Relaxed structures: Fm-3m ScS(100) on R-3m Sb(0001)

6 cells of ScS(100) on 5 of Sb(0001), with [01-1] along [10-10]; the film is strained by +1.9% and −2.0% in the plane and +0.2% along its normal. The learned potential PET-MAD placed the film on the substrate, for up to three pairs of terminations. DFT then relaxed up to 6 Å on each side of the interface, with the rest of the substrate held and the rest of the film rigid, and the same atoms of each slab alone.

The interface (30 S, 40 Sb and 30 Sc atoms), relaxed in r2SCAN+rVV10:
100
Lattice="0 7.4992 0 -10.8241 -3.7496 0 0 0 40.32" pbc="T T F"
Sb -8.659 0.005 7.068
Sb -4.329 0.005 7.068
Sb 0.001 0.005 7.068
Sb -6.494 3.755 7.068
Sb -2.164 3.755 7.068
Sb -8.656 -2.495 8.569
Sb -10.821 1.255 8.569
Sb -6.492 1.255 8.569
Sb -2.162 1.255 8.569
Sb -4.327 5.004 8.569
Sb -10.819 -1.246 10.889
Sb -6.49 -1.246 10.889
Sb -8.654 2.503 10.889
Sb -4.325 2.503 10.889
Sb -2.16 6.253 10.889
Sb -8.659 0 12.378
Sb -4.33 0 12.378
Sb 0 0 12.378
Sb -6.495 3.75 12.378
Sb -2.165 3.75 12.378
Sb -8.659 -2.5 14.64
Sb -6.495 1.25 14.64
Sb -2.165 1.25 14.64
Sb -4.33 4.999 14.64
Sb 0 4.999 14.64
Sb -4.339 2.49 16.123
Sb -0.012 2.496 16.129
Sb -6.501 -1.234 16.151
Sb -8.694 2.515 16.157
Sb -2.186 6.265 16.164
Sb -8.68 -0.038 18.32
Sb -6.452 3.712 18.326
Sb -2.16 3.707 18.315
Sb -4.322 -0.047 18.421
Sb -10.777 3.709 18.408
Sb -8.538 -2.512 19.832
Sb -6.63 1.252 19.846
Sb -4.29 4.932 19.83
Sb -0.055 4.938 19.823
Sb -2.168 1.292 19.908
S -9.457 3.138 22.749
Sc -7.684 -2.48 22.837
S -9.442 -0.594 22.755
S -5.821 -0.614 22.753
S -2.229 -0.634 22.768
Sc -7.588 1.274 22.828
S -5.832 3.162 22.757
S -2.226 3.178 22.786
Sc -3.996 1.281 22.873
Sc -0.467 1.277 22.869
Sc -4.044 5.012 22.867
Sc -0.403 5.011 22.858
S -7.641 -2.475 25.388
Sc -9.441 -0.601 25.356
Sc -5.841 -0.606 25.357
Sc -2.226 -0.61 25.368
S -7.638 1.275 25.385
S -4.032 1.275 25.392
S -0.424 1.275 25.391
Sc -9.44 3.148 25.354
Sc -5.839 3.153 25.358
Sc -2.227 3.158 25.372
S -4.034 5.025 25.409
S -0.419 5.025 25.406
Sc -7.64 -2.472 27.98
S -9.444 -0.598 27.98
S -5.836 -0.598 27.98
S -2.228 -0.598 27.98
Sc -7.64 1.277 27.98
Sc -4.032 1.277 27.98
Sc -0.424 1.277 27.98
S -9.444 3.152 27.98
S -5.836 3.152 27.98
S -2.228 3.152 27.98
Sc -4.032 5.027 27.98
Sc -0.424 5.027 27.98
S -7.641 -2.478 30.524
S -7.641 1.272 30.524
S -4.033 1.272 30.524
S -0.425 1.272 30.524
S -4.033 5.021 30.524
S -0.425 5.021 30.524
Sc -9.443 -0.602 30.607
Sc -5.835 -0.602 30.607
Sc -2.227 -0.602 30.607
Sc -9.443 3.147 30.607
Sc -5.835 3.147 30.607
Sc -2.227 3.147 30.607
Sc -7.64 -2.478 32.987
Sc -7.64 1.271 32.987
Sc -4.032 1.271 32.987
Sc -0.424 1.271 32.987
Sc -4.032 5.021 32.987
Sc -0.424 5.021 32.987
S -9.444 -0.603 33.291
S -5.836 -0.603 33.291
S -2.228 -0.603 33.291
S -9.444 3.146 33.291
S -5.836 3.146 33.291
S -2.228 3.146 33.291

The strained slab of Fm-3m ScS(100) alone (30 S and 30 Sc atoms), relaxed in r2SCAN+rVV10:
60
Lattice="0 7.4992 0 -10.8241 -3.7496 0 0 0 24" pbc="T T F"
S -9.443 -0.586 6.663
S -5.834 -0.586 6.663
S -2.226 -0.586 6.663
S -9.442 3.164 6.664
S -5.834 3.164 6.663
S -2.226 3.164 6.663
Sc -7.639 -2.461 7.003
Sc -7.639 1.289 7.003
Sc -4.03 1.289 7.003
Sc -0.423 1.288 7.003
Sc -4.031 5.039 7.003
Sc -0.422 5.039 7.003
Sc -9.442 -0.585 9.35
Sc -5.835 -0.585 9.35
Sc -2.227 -0.585 9.35
Sc -9.443 3.165 9.35
Sc -5.835 3.165 9.35
Sc -2.227 3.164 9.35
S -7.639 -2.46 9.457
S -7.639 1.29 9.457
S -4.031 1.29 9.457
S -0.422 1.29 9.457
S -4.03 5.04 9.457
S -0.422 5.039 9.457
Sc -7.639 -2.457 12.005
S -9.443 -0.582 12.005
S -5.835 -0.582 12.005
S -2.227 -0.582 12.005
Sc -7.639 1.293 12.005
Sc -4.031 1.293 12.005
Sc -0.423 1.293 12.005
S -9.443 3.168 12.005
S -5.835 3.168 12.005
S -2.227 3.168 12.005
Sc -4.031 5.042 12.005
Sc -0.423 5.042 12.005
S -7.64 -2.462 14.548
S -7.64 1.287 14.548
S -4.032 1.287 14.548
S -0.424 1.287 14.548
S -4.032 5.037 14.548
S -0.424 5.037 14.548
Sc -9.442 -0.587 14.631
Sc -5.834 -0.587 14.631
Sc -2.226 -0.587 14.631
Sc -9.442 3.163 14.631
Sc -5.834 3.163 14.631
Sc -2.226 3.163 14.631
Sc -7.639 -2.463 17.011
Sc -7.639 1.287 17.011
Sc -4.031 1.287 17.011
Sc -0.423 1.287 17.011
Sc -4.031 5.037 17.011
Sc -0.423 5.037 17.011
S -9.443 -0.588 17.315
S -5.835 -0.588 17.315
S -2.227 -0.588 17.315
S -9.443 3.162 17.315
S -5.835 3.162 17.315
S -2.227 3.162 17.315
